Relaxed surfaces of TcSnHg30Be8Se40 (P1)

Miller indices refer to the conventional cell with roughly a = 13.2 Å, b = 13.2 Å, c = 11.9 Å, alpha = 90.0°, beta = 90.0°, gamma = 90.0°. A slab's termination, or an adsorbate's site, needn't be the most stable one. Unless it was free, the lattice is the bulk crystal's, which may come from another functional.

A (100) slab (8 Be, 30 Hg, 40 Se, 1 Sn and 1 Tc atoms, net moment 5 μB), relaxed in r2SCAN+rVV10 with the first 28 atoms held:
80
Lattice="11.9374 0 0 0.0901 13.1257 0 0 0 27.5998" pbc="T T F"
Se 4.178 1.72 11.849
Se 10.171 1.715 11.848
Se 1.28 8.269 11.789
Se 7.374 8.296 11.948
Hg 6.032 10.546 12.443
Hg 11.932 10.53 12.416
Hg 9.003 4.037 12.52
Hg 3.012 4.055 12.564
Se 4.768 5.958 13.003
Se 10.703 5.967 13.018
Se 1.759 12.453 12.985
Se 7.78 12.472 13.012
Hg 3.046 7.881 13.696
Hg 5.881 1.159 13.774
Hg 11.88 1.187 13.789
Hg 9.087 7.877 13.923
Se 7.414 3.227 14.487
Se 4.562 9.861 14.55
Se 1.468 3.236 14.553
Se 10.493 10.002 14.61
Hg 0.074 5.354 15.318
Hg 6.078 5.366 15.282
Hg 3.029 11.894 15.286
Tc 8.977 11.988 15.278
Se 1.797 7.228 15.991
Se 4.704 0.597 16.123
Se 10.662 0.57 16.126
Se 7.708 7.249 16.144
Se 1.654 9.915 7.516
Se 7.652 9.817 7.556
Se 10.719 3.356 7.673
Se 4.663 3.604 7.829
Sn 2.922 5.712 8.348
Hg 9.039 1.738 8.379
Hg 3.041 1.894 8.441
Hg 5.877 10.747 8.939
Hg 11.789 10.785 8.914
Hg 9.462 5.164 9.123
Se 10.878 7.278 9.376
Se 1.458 0.385 9.535
Se 4.806 7.234 9.457
Se 7.372 0.405 9.566
Hg 8.676 8.754 9.638
Hg 2.748 8.937 9.605
Hg 0.051 2.623 10.078
Hg 5.97 2.653 10.09
Se 1.387 4.864 10.596
Se 7.305 4.874 10.6
Se 4.145 11.236 10.699
Se 10.055 11.231 10.673
Be 8.852 0.005 11.217
Be 11.889 6.585 11.211
Be 2.97 13.124 11.232
Be 5.97 6.656 11.267
Hg 8.711 2.289 16.588
Hg 2.809 2.329 16.677
Hg 5.779 9.03 16.733
Hg 11.832 8.975 16.659
Se 4.205 4.768 17.09
Se 10.121 4.762 17.091
Se 7.193 11.377 17.069
Se 1.246 11.359 17.183
Be 2.976 6.521 17.823
Be 8.948 6.527 17.892
Be 5.93 0.038 18
Be 11.911 0.049 18.003
Hg 0.134 3.765 18.429
Hg 6.163 3.797 18.46
Se 3.997 8.391 18.604
Se 10.016 8.411 18.567
Hg 9.137 11.665 18.623
Se 1.411 1.609 18.742
Se 7.392 1.596 18.709
Hg 3.161 11.689 18.758
Hg 5.944 7.135 19.432
Hg 11.947 7.143 19.396
Se 1.904 5.625 19.58
Se 7.872 5.656 19.662
Se 11.031 12.55 19.831
Se 5.109 12.567 19.873

A (100) slab (8 Be, 30 Hg, 40 Se, 1 Sn and 1 Tc atoms, net moment 5 μB), relaxed in r2SCAN+rVV10 with the first 28 atoms held:
80
Lattice="11.9374 0 0 0.0901 13.1257 0 0 0 27.7375" pbc="T T F"
Hg 6.032 10.546 11.781
Hg 11.932 10.53 11.754
Hg 9.003 4.037 11.858
Hg 3.012 4.055 11.902
Se 4.768 5.958 12.34
Se 1.759 12.453 12.323
Se 10.703 5.967 12.355
Se 7.78 12.472 12.35
Hg 3.046 7.881 13.034
Hg 5.881 1.159 13.112
Hg 11.88 1.187 13.127
Hg 9.087 7.877 13.261
Se 7.414 3.227 13.825
Se 1.468 3.236 13.891
Se 4.562 9.861 13.888
Se 10.493 10.002 13.948
Hg 6.078 5.366 14.62
Hg 3.029 11.894 14.624
Tc 8.977 11.988 14.616
Hg 0.074 5.354 14.656
Se 1.797 7.228 15.329
Se 4.704 0.597 15.461
Se 10.662 0.57 15.463
Se 7.708 7.249 15.482
Hg 8.792 2.403 15.908
Hg 2.995 2.55 15.934
Hg 11.966 9.079 15.974
Hg 5.921 9.137 16.056
Se 7.068 9.611 7.007
Se 3.944 3.244 7.192
Sn 2.837 5.527 7.647
Hg 7.28 11.874 7.874
Se 1.903 0.667 8.665
Se 10.906 7.273 8.657
Se 7.875 0.96 8.752
Hg 5.59 2.251 8.815
Se 4.883 6.938 8.762
Hg 8.707 8.845 8.787
Hg 9.036 5.725 9.034
Hg 11.985 12.345 9.044
Hg 4.017 9.184 9.421
Hg 0.491 2.566 9.758
Se 4.518 11.609 9.82
Se 7.097 4.584 10.014
Se 1.354 4.975 9.984
Se 9.984 11.257 9.978
Be 8.836 0.08 10.574
Be 6.042 6.499 10.618
Be 11.935 6.724 10.607
Be 3.045 13.113 10.608
Se 1.413 8.404 11.001
Se 10.264 1.773 11.132
Se 4.223 1.736 11.181
Se 7.37 8.253 11.177
Se 10.191 4.787 16.482
Se 7.31 11.387 16.547
Se 4.349 4.8 16.57
Se 1.441 11.353 16.647
Be 2.953 6.521 17.105
Be 9.036 6.581 17.174
Be 0.137 13.087 17.19
Be 6.027 13.115 17.254
Se 1.054 1.946 17.757
Se 3.987 8.459 17.78
Se 10.404 8.192 17.946
Hg 9.426 10.588 17.91
Se 7.339 1.578 17.984
Hg 6.459 3.977 18.011
Hg 5.98 7.335 18.709
Hg 3.009 0.862 18.757
Hg 11.532 4.609 18.848
Se 1.963 5.676 18.919
Se 10.983 12.38 18.995
Se 7.915 5.886 19.093
Hg 2.816 10.875 19.054
Se 4.991 12.476 19.163
Hg 10.041 1.508 19.628
Hg 1.365 7.869 19.91
Se 10.012 3.723 20.671
Se 1.322 10.072 20.935
